Relaxed point defects in Rh2WO6 (P42/mnm)

Each is one defect in a periodic cell, named by the atoms that it adds and removes. Nearby atoms may have rearranged, and its site needn't be the most stable one. Unless it was free, the lattice is the bulk crystal's, which may come from another functional.

One interstitial B atom (BO48Rh16W8, net moment 0.9 μB), relaxed in PBEsol with the lattice free:
73
Lattice="9.2781 -0.0095 0 -0.0096 9.2274 0 -4.6343 -4.6089 9.0533" pbc="T T T"
O 1.371 1.357 0.026
O 6.042 1.36 0.039
O 3.239 7.848 0.026
O 7.846 7.835 0.039
W -0.017 -0.014 0.113
W 4.636 -0.009 0.113
O 3.683 0.963 1.423
O 8.318 0.981 1.426
O 0.863 3.758 1.403
O 5.514 3.765 1.438
O 3.747 5.447 1.403
O 8.374 5.43 1.438
O 0.927 8.242 1.423
O 5.57 8.214 1.426
Rh 2.276 2.341 1.497
Rh 6.944 2.378 1.524
Rh 6.945 6.817 1.524
Rh 2.334 6.864 1.497
O 3.268 -1.413 3.046
Rh -0.074 -0.009 2.963
Rh 4.693 -0.014 2.963
O 1.352 1.39 3.046
Rh 4.582 4.549 3.003
Rh 0.028 4.656 3.003
O -1.445 -1.445 3.057
O 6.065 1.423 3.057
O 3.239 3.124 3.07
O -1.384 3.252 3.134
O 5.993 5.953 3.134
O 1.371 6.081 3.07
W 2.278 -2.094 4.435
W 2.342 2.072 4.435
O 5.578 -0.941 4.533
O -0.958 0.918 4.533
W 6.916 2.295 4.513
O 5.495 3.636 4.531
O -0.886 5.569 4.531
W -2.306 6.91 4.513
O 0.863 -0.898 4.558
O 3.757 0.875 4.558
O 1.202 3.871 4.561
O 3.408 5.334 4.561
B 2.305 4.602 5.261
O 3.207 -1.459 5.956
O -1.445 -1.439 5.991
O 1.412 1.436 5.956
O 6.064 1.416 5.991
O -1.486 3.247 5.962
O 3.005 3.482 5.952
O 1.605 5.723 5.952
O 6.096 5.958 5.962
Rh -0.048 0.021 6.107
Rh 4.667 -0.043 6.107
Rh -0.082 4.586 6.079
Rh 4.692 4.619 6.079
Rh -2.309 -2.377 7.546
Rh 2.371 -2.386 7.544
Rh -2.35 2.364 7.546
Rh 2.248 2.363 7.544
O -0.901 -3.764 7.648
O -3.693 -0.991 7.645
O 0.919 -1.024 7.622
O -0.966 0.978 7.645
O 3.7 1.001 7.622
O -3.758 3.751 7.648
O 3.806 -3.746 7.656
O 0.813 3.724 7.656
W -0.01 -0.027 8.947
W 4.629 0.005 8.947
O -1.4 -1.396 9.034
O 3.205 -1.348 9.006
O 1.415 1.326 9.006
O -3.259 1.383 9.034
